Relaxed structures from a DFT study of a free-standing 2.95 nm thick (110) film of RuAl (Pm-3m); 14 atomic layers, with 7.9 O atoms/nm² adsorbed in an ordered layer on the top face

They can include metastable forms, forms that only their symmetry keeps from distorting, and reference structures, such as a clean host or a free molecule. Many lattices were held, and may come from another functional.

A film (14 Al, 1 O and 14 Ru atoms), relaxed in PBEsol:
29
Lattice="2.983 0 0 0 4.2186 0 0 0 42.4" pbc="T T F"
Al 1.488 0.003 7.578
Ru 2.98 2.113 7.592
Ru 2.979 0.005 9.677
Al 1.488 2.114 9.673
Al 1.487 0.006 11.763
Ru 2.979 2.115 11.766
Ru 2.979 0.009 13.863
Al 1.487 2.118 13.874
Al 1.487 0.015 15.967
Ru 2.978 2.125 15.976
Ru 2.978 0.025 18.07
Al 1.487 2.133 18.078
Al 1.486 0.034 20.174
Ru 2.978 2.144 20.179
Ru 2.977 0.052 22.281
Al 1.485 2.161 22.28
Al 1.484 0.069 24.384
Ru 2.976 2.179 24.381
Ru 2.975 0.072 26.488
Al 1.483 2.183 26.482
Al 1.482 0.074 28.596
Ru 2.974 2.181 28.583
Ru 2.973 0.097 30.695
Al 1.482 2.201 30.686
Al 1.481 0.097 32.753
Ru 2.972 2.201 32.814
Al 1.48 2.305 34.788
Ru 2.971 0.086 34.983
O 1.48 1.004 36.02

A film (14 Al, 1 O and 14 Ru atoms), relaxed in PBEsol:
29
Lattice="2.983 0 0 0 4.2186 0 0 0 42.4" pbc="T T F"
Al 1.494 0.005 7.532
Ru 0.002 2.114 7.549
Ru 0.002 0.004 9.633
Al 1.493 2.113 9.63
Al 1.492 0.003 11.721
Ru 0.001 2.113 11.724
Ru 2.982 0.004 13.823
Al 1.491 2.113 13.832
Al 1.488 0.005 15.928
Ru 2.98 2.114 15.935
Ru 2.978 0.006 18.035
Al 1.486 2.116 18.04
Al 1.484 0.007 20.141
Ru 2.976 2.116 20.143
Ru 2.973 0.009 22.25
Al 1.482 2.118 22.246
Al 1.48 0.011 24.359
Ru 2.972 2.12 24.353
Ru 2.971 0.013 26.466
Al 1.48 2.123 26.455
Al 1.479 0.016 28.577
Ru 2.971 2.124 28.558
Ru 2.971 0.016 30.676
Al 1.479 2.125 30.67
Al 1.479 0.018 32.767
Ru 2.971 2.126 32.794
Al 1.479 2.126 34.763
Ru 2.971 0.017 35.175
O 2.971 0.015 36.886

A film (14 Al, 1 O and 14 Ru atoms), relaxed in PBEsol:
29
Lattice="2.983 0 0 0 4.2186 0 0 0 42.4" pbc="T T F"
Al 1.492 0.002 7.543
Ru 0.001 2.111 7.557
Ru 0.001 0.006 9.644
Al 1.492 2.115 9.637
Al 1.492 0.005 11.733
Ru 0.001 2.114 11.731
Ru 0.001 0.005 13.835
Al 1.492 2.114 13.841
Al 1.492 0.004 15.942
Ru 0.001 2.113 15.946
Ru 0.001 0.008 18.048
Al 1.492 2.117 18.052
Al 1.492 0.01 20.153
Ru 0.001 2.119 20.155
Ru 0.001 0.006 22.26
Al 1.492 2.115 22.262
Al 1.492 0.006 24.363
Ru 0.001 2.117 24.37
Ru 0.001 0.019 26.464
Al 1.492 2.127 26.483
Al 1.492 0.018 28.559
Ru 0.001 2.124 28.597
Al 1.492 2.098 30.725
Ru 0.001 4.21 30.66
Al 1.492 4.145 32.689
Ru 0.001 2.085 32.899
Ru 0.001 0.247 34.694
Al 1.492 2.386 35.216
O 0.001 1.811 36.097

A film (14 Al, 1 O and 14 Ru atoms), relaxed in r2SCAN:
29
Lattice="2.983 0 0 0 4.2186 0 0 0 42.4" pbc="T T F"
Al 1.492 0.004 7.542
Ru 0.001 2.113 7.511
Ru 0.001 0.005 9.629
Al 1.492 2.114 9.609
Al 1.492 0.006 11.722
Ru 0.001 2.116 11.715
Ru 0.001 0.006 13.83
Al 1.492 2.115 13.828
Al 1.492 0.006 15.94
Ru 0.001 2.115 15.939
Ru 0.001 0.009 18.045
Al 1.492 2.119 18.047
Al 1.492 0.01 20.154
Ru 0.001 2.12 20.155
Ru 0.001 0.005 22.263
Al 1.492 2.115 22.265
Al 1.492 0.003 24.368
Ru 0.001 2.112 24.376
Ru 0.001 0.012 26.47
Al 1.492 2.121 26.492
Al 1.492 0.007 28.567
Ru 0.001 2.114 28.607
Al 1.492 2.088 30.736
Ru 0.001 4.2 30.675
Al 1.492 4.139 32.714
Ru 0.001 2.078 32.903
Ru 0.001 0.249 34.717
Al 1.492 2.381 35.228
O 0.001 1.878 36.109

A film (14 Al, 1 O and 14 Ru atoms, net moment 1.2 μB), relaxed in r2SCAN:
29
Lattice="2.983 0 0 0 4.2186 0 0 0 42.4" pbc="T T F"
Al 1.492 0.004 7.537
Ru 0.001 2.113 7.511
Ru 0.001 0.006 9.622
Al 1.492 2.115 9.614
Al 1.492 0.007 11.717
Ru 0.001 2.116 11.717
Ru 0.001 0.006 13.828
Al 1.492 2.115 13.828
Al 1.492 0.006 15.938
Ru 0.001 2.115 15.938
Ru 0.001 0.009 18.045
Al 1.492 2.119 18.047
Al 1.492 0.009 20.153
Ru 0.001 2.119 20.155
Ru 0.001 0.003 22.262
Al 1.492 2.113 22.264
Al 1.492 0.001 24.367
Ru 0.001 2.111 24.374
Ru 0.001 0.009 26.469
Al 1.492 2.117 26.489
Al 1.492 0.006 28.565
Ru 0.001 2.112 28.602
Al 1.492 2.088 30.731
Ru 0.001 4.201 30.671
Al 1.492 4.145 32.702
Ru 0.001 2.082 32.918
Ru 0.001 0.247 34.716
Al 1.492 2.384 35.252
O 0.001 1.878 36.123

A film (14 Al, 1 O and 14 Ru atoms), relaxed in PBEsol:
29
Lattice="2.983 0 0 0 4.2186 0 0 0 42.4" pbc="T T F"
Al 1.489 0.003 7.564
Ru 2.981 2.113 7.58
Ru 2.981 0.005 9.665
Al 1.489 2.114 9.661
Al 1.489 0.004 11.753
Ru 2.981 2.113 11.756
Ru 2.981 0.004 13.855
Al 1.489 2.113 13.866
Al 1.489 0.005 15.961
Ru 2.981 2.114 15.969
Ru 2.981 0.003 18.066
Al 1.489 2.112 18.074
Ru 2.981 2.108 20.175
Al 1.489 4.218 20.172
Ru 2.981 0 22.279
Al 1.489 2.109 22.278
Al 1.489 0 24.384
Ru 2.981 2.111 24.381
Al 1.489 2.104 26.484
Ru 2.981 4.211 26.49
Ru 2.981 2.096 28.587
Al 1.489 4.208 28.6
Ru 2.981 0.004 30.701
Al 1.489 2.108 30.692
Ru 2.981 2.102 32.822
Al 1.489 4.216 32.761
Al 1.489 2.203 34.796
Ru 2.981 4.203 34.991
O 1.489 0.903 36.029

A film (14 Al, 1 O and 14 Ru atoms, net moment 0.3 μB), relaxed in r2SCAN:
29
Lattice="2.983 0 0 0 4.2186 0 0 0 42.4" pbc="T T F"
Ru 2.981 2.115 7.524
Al 1.489 0.006 7.555
Ru 2.981 0.007 9.639
Al 1.489 2.116 9.626
Al 1.489 0.005 11.735
Ru 2.981 2.115 11.731
Ru 2.981 0.005 13.844
Al 1.489 2.114 13.842
Al 1.489 0.005 15.954
Ru 2.981 2.114 15.952
Ru 2.981 0.004 18.06
Al 1.489 2.113 18.063
Al 1.489 0 20.17
Ru 2.981 2.108 20.171
Al 1.489 2.107 22.278
Ru 2.981 4.217 22.281
Ru 2.981 2.107 24.388
Al 1.489 4.215 24.388
Al 1.489 2.098 26.494
Ru 2.981 4.206 26.497
Ru 2.981 2.088 28.599
Al 1.489 4.2 28.616
Al 1.489 2.094 30.709
Ru 2.981 4.208 30.725
Al 1.489 4.206 32.784
Ru 2.981 2.09 32.851
Al 1.489 2.211 34.808
Ru 2.981 4.214 35.042
O 1.489 0.955 36.061
